Relaxed structures: Fm-3m ScSe(100) on Pnma Sb2Se3(100)

10 cells of ScSe(100) on 3 of Sb2Se3(100), with [021] along [001]; the film is strained by −1.8% and −4.6% in the plane and +1.0% along its normal. The learned potential PET-MAD placed the film on the substrate, for up to three pairs of terminations. DFT then relaxed up to 6 Å on each side of the interface, with the rest of the substrate held and the rest of the film rigid, and the same atoms of each slab alone.

The interface (48 Sb, 50 Sc and 122 Se atoms), relaxed in r2SCAN+rVV10:
220
Lattice="0 11.6356 0 -11.9745 0 0 0 0 50.4" pbc="T T F"
Se -10.981 2.22 6.805
Se -6.989 2.22 6.805
Se -2.998 2.22 6.805
Se -8.986 5.281 7.623
Se -4.995 5.281 7.623
Se -1.004 5.281 7.623
Sb -8.989 0.526 7.678
Sb -4.997 0.526 7.678
Sb -1.006 0.526 7.678
Se -10.977 10.084 8.802
Se -6.986 10.084 8.802
Se -2.994 10.084 8.802
Sb -10.982 4.043 8.867
Sb -6.991 4.043 8.867
Sb -2.999 4.043 8.867
Sb -8.986 7.879 9.784
Sb -4.995 7.879 9.784
Sb -1.004 7.879 9.784
Se -8.983 1.492 10.056
Se -4.991 1.492 10.056
Se -1 1.492 10.056
Se -10.981 6.416 10.887
Se -6.989 6.416 10.887
Se -2.998 6.416 10.887
Sb -10.982 11.212 11.13
Sb -6.99 11.212 11.13
Sb -2.999 11.212 11.13
Se -8.981 9.385 11.955
Se -4.989 9.385 11.955
Se -0.998 9.385 11.955
Se -10.977 3.567 12.91
Se -6.985 3.567 12.91
Se -2.994 3.567 12.91
Sb -8.981 5.378 13.689
Sb -4.989 5.378 13.689
Sb -0.998 5.378 13.689
Se -8.981 0.633 13.901
Se -4.989 0.633 13.901
Se -0.998 0.633 13.901
Se -10.977 7.304 14.79
Se -6.985 7.304 14.79
Se -2.994 7.304 14.79
Sb -10.977 1.996 15.071
Sb -6.985 1.996 15.071
Sb -2.994 1.996 15.071
Sb -8.981 9.64 15.79
Sb -4.989 9.64 15.79
Sb -0.998 9.64 15.79
Se -8.981 4.331 16.071
Se -4.989 4.331 16.071
Se -0.998 4.331 16.071
Se -10.977 11.002 16.96
Se -6.985 11.002 16.96
Se -2.994 11.002 16.96
Sb -10.977 6.258 17.172
Sb -6.985 6.258 17.172
Sb -2.994 6.258 17.172
Se -8.981 8.068 17.952
Se -4.989 8.068 17.952
Se -0.998 8.068 17.952
Se -10.977 2.251 18.906
Se -6.985 2.251 18.906
Se -2.994 2.251 18.906
Sb -8.981 0.44 19.685
Sb -4.989 0.44 19.685
Sb -0.998 0.44 19.685
Se -8.981 5.184 19.897
Se -4.989 5.184 19.897
Se -0.998 5.184 19.897
Se -10.977 10.149 20.787
Se -6.985 10.149 20.787
Se -2.994 10.149 20.787
Sb -10.977 3.822 21.067
Sb -6.985 3.822 21.067
Sb -2.994 3.822 21.067
Sb -8.981 7.814 21.787
Sb -4.989 7.814 21.787
Sb -0.998 7.814 21.787
Se -8.981 1.487 22.067
Se -4.989 1.487 22.067
Se -0.998 1.487 22.067
Se -10.977 6.451 22.957
Se -6.985 6.451 22.957
Se -2.994 6.451 22.957
Sb -10.977 11.196 23.169
Sb -6.985 11.196 23.169
Sb -2.994 11.196 23.169
Se -8.981 9.385 23.948
Se -4.989 9.385 23.948
Se -0.998 9.385 23.948
Se -3.095 3.553 24.719
Se -10.992 3.43 24.84
Se -7.087 3.466 24.895
Sb -5.109 5.384 25.465
Sb -1.093 5.42 25.545
Sb -9.101 5.402 25.626
Se -1.097 0.718 25.851
Se -5.01 0.619 26.004
Se -8.929 0.531 26.144
Se -3.054 7.146 26.576
Se -7.044 7.191 26.609
Se -11.092 7.241 26.683
Sb -2.984 2.267 26.984
Sb -11.026 2.169 27.098
Sb -6.988 2.168 27.186
Sb -1.459 10.206 27.527
Sb -4.386 10.346 27.801
Se -1.058 4.173 27.911
Se -9.15 4.236 28.029
Se -5.026 4.234 27.988
Sb -8.598 10.259 28.077
Sb -6.928 6.062 28.904
Sb -3.07 6.297 29.029
Sb -11.204 6.298 29.082
Se -10.671 11.057 29.34
Se -2.745 0.076 29.356
Se -6.805 11.448 29.553
Se -5.107 7.852 29.8
Se -1.279 8.212 29.751
Se -9.1 7.649 29.962
Sc -9.992 9.814 31.51
Se -1.622 2.934 31.995
Se -5.218 1.789 32.064
Se -9.974 4.069 32.081
Se -6.405 5.213 32.217
Se -4.03 9.908 32.348
Sc -6.46 11.139 32.327
Se -8.912 0.529 32.424
Se -2.788 6.337 32.381
Se -0.368 11.028 32.357
Sc -2.809 0.596 32.467
Sc -8.802 6.43 32.535
Sc -5.178 7.54 32.523
Sc -1.636 8.688 32.499
Se -7.607 8.793 32.547
Sc -7.617 2.885 32.649
Se -11.189 7.616 32.583
Sc -11.244 1.797 32.659
Sc -4.015 4.039 32.67
Sc -0.376 5.192 32.669
Sc -1.612 2.898 34.83
Sc -5.216 1.762 34.861
Sc -10.005 4.06 34.904
Sc -6.409 5.213 34.995
Sc -8.825 0.603 35.122
Sc -2.813 6.396 35.104
Sc -4.015 9.899 35.088
Sc -0.452 11.068 35.085
Se -2.838 0.608 35.206
Se -8.796 6.38 35.248
Sc -11.207 7.542 35.229
Se -5.213 7.55 35.25
Sc -7.596 8.739 35.212
Se -1.631 8.729 35.241
Se -10.015 9.895 35.234
Se -6.407 11.086 35.189
Se -11.221 1.761 35.29
Se -7.608 2.91 35.281
Se -4.002 4.053 35.296
Se -0.424 5.202 35.297
Se -8.81 0.588 37.96
Sc -2.823 0.588 37.96
Sc -11.205 1.752 37.96
Se -5.218 1.752 37.96
Sc -7.613 2.915 37.96
Se -1.626 2.915 37.96
Se -10.008 4.079 37.96
Sc -4.021 4.079 37.96
Se -6.415 5.243 37.96
Sc -0.428 5.243 37.96
Sc -8.81 6.406 37.96
Se -2.823 6.406 37.96
Se -11.205 7.57 37.96
Sc -5.218 7.57 37.96
Se -7.613 8.733 37.96
Sc -1.626 8.733 37.96
Sc -10.008 9.897 37.96
Se -4.021 9.897 37.96
Sc -6.415 11.06 37.96
Se -0.428 11.06 37.96
Se -2.828 0.578 40.614
Se -11.21 1.742 40.614
Se -7.617 2.905 40.614
Se -4.025 4.069 40.614
Se -0.433 5.232 40.614
Se -8.815 6.396 40.614
Se -5.223 7.559 40.614
Se -1.63 8.723 40.614
Se -10.012 9.886 40.614
Se -6.42 11.05 40.614
Sc -8.813 0.577 40.847
Sc -5.22 1.74 40.847
Sc -1.628 2.904 40.847
Sc -10.01 4.067 40.847
Sc -6.418 5.231 40.847
Sc -2.825 6.394 40.847
Sc -11.208 7.558 40.847
Sc -7.615 8.722 40.847
Sc -4.023 9.885 40.847
Sc -0.431 11.049 40.847
Sc -2.825 0.579 43.196
Sc -11.207 1.743 43.196
Sc -7.615 2.906 43.196
Sc -4.022 4.07 43.196
Sc -0.43 5.234 43.196
Sc -8.812 6.397 43.196
Sc -5.22 7.561 43.196
Sc -1.627 8.724 43.196
Sc -10.01 9.888 43.196
Sc -6.417 11.051 43.196
Se -8.813 0.579 43.652
Se -5.221 1.742 43.652
Se -1.629 2.906 43.652
Se -10.011 4.069 43.652
Se -6.419 5.233 43.652
Se -2.826 6.397 43.652
Se -11.208 7.56 43.652
Se -7.616 8.724 43.652
Se -4.024 9.887 43.652
Se -0.431 11.051 43.652

The strained slab of Fm-3m ScSe(100) alone (50 Sc and 50 Se atoms), relaxed in r2SCAN+rVV10:
100
Lattice="0 11.6356 0 -11.9745 0 0 0 0 25.6" pbc="T T F"
Se -8.81 0.582 6.786
Se -5.218 1.746 6.786
Se -1.625 2.909 6.786
Se -10.008 4.073 6.786
Se -6.415 5.236 6.786
Se -2.823 6.4 6.786
Se -11.205 7.563 6.787
Se -7.613 8.727 6.786
Se -4.02 9.89 6.786
Se -0.428 11.054 6.786
Sc -2.823 0.582 7.459
Sc -11.205 1.746 7.459
Sc -7.613 2.909 7.459
Sc -4.021 4.073 7.459
Sc -0.428 5.236 7.459
Sc -8.81 6.4 7.459
Sc -5.218 7.564 7.459
Sc -1.626 8.727 7.459
Sc -10.008 9.891 7.459
Sc -6.416 11.054 7.459
Sc -8.81 0.582 9.543
Sc -5.218 1.746 9.543
Sc -1.625 2.909 9.543
Sc -10.008 4.073 9.543
Sc -6.415 5.237 9.543
Sc -2.823 6.4 9.543
Sc -11.205 7.564 9.544
Sc -7.613 8.727 9.543
Sc -4.02 9.891 9.543
Sc -0.428 11.054 9.543
Se -2.823 0.582 10.123
Se -11.205 1.746 10.123
Se -7.612 2.909 10.123
Se -4.02 4.073 10.123
Se -0.428 5.237 10.123
Se -8.81 6.4 10.123
Se -5.218 7.564 10.123
Se -1.625 8.727 10.123
Se -10.007 9.891 10.123
Se -6.415 11.054 10.123
Se -8.81 0.587 12.813
Sc -2.823 0.587 12.813
Sc -11.205 1.75 12.813
Se -5.218 1.75 12.813
Sc -7.613 2.914 12.813
Se -1.626 2.914 12.813
Se -10.008 4.077 12.813
Sc -4.021 4.077 12.813
Se -6.415 5.241 12.813
Sc -0.428 5.241 12.813
Sc -8.81 6.404 12.813
Se -2.823 6.404 12.813
Se -11.205 7.568 12.813
Sc -5.218 7.568 12.813
Se -7.613 8.732 12.813
Sc -1.626 8.732 12.813
Sc -10.008 9.895 12.813
Se -4.021 9.895 12.813
Sc -6.415 11.059 12.813
Se -0.428 11.059 12.813
Se -2.828 0.576 15.467
Se -11.21 1.74 15.467
Se -7.617 2.903 15.467
Se -4.025 4.067 15.467
Se -0.433 5.231 15.467
Se -8.815 6.394 15.467
Se -5.223 7.558 15.467
Se -1.63 8.721 15.467
Se -10.012 9.885 15.467
Se -6.42 11.048 15.467
Sc -8.813 0.575 15.7
Sc -5.22 1.739 15.7
Sc -1.628 2.902 15.7
Sc -10.01 4.066 15.7
Sc -6.418 5.229 15.7
Sc -2.825 6.393 15.7
Sc -11.208 7.556 15.7
Sc -7.615 8.72 15.7
Sc -4.023 9.883 15.7
Sc -0.431 11.047 15.7
Sc -2.825 0.578 18.049
Sc -11.207 1.741 18.049
Sc -7.615 2.905 18.049
Sc -4.022 4.068 18.049
Sc -0.43 5.232 18.049
Sc -8.812 6.395 18.049
Sc -5.22 7.559 18.049
Sc -1.627 8.722 18.049
Sc -10.01 9.886 18.049
Sc -6.417 11.05 18.049
Se -8.813 0.577 18.505
Se -5.221 1.741 18.505
Se -1.629 2.904 18.505
Se -10.011 4.068 18.505
Se -6.419 5.231 18.505
Se -2.826 6.395 18.505
Se -11.208 7.559 18.505
Se -7.616 8.722 18.505
Se -4.024 9.886 18.505
Se -0.431 11.049 18.505
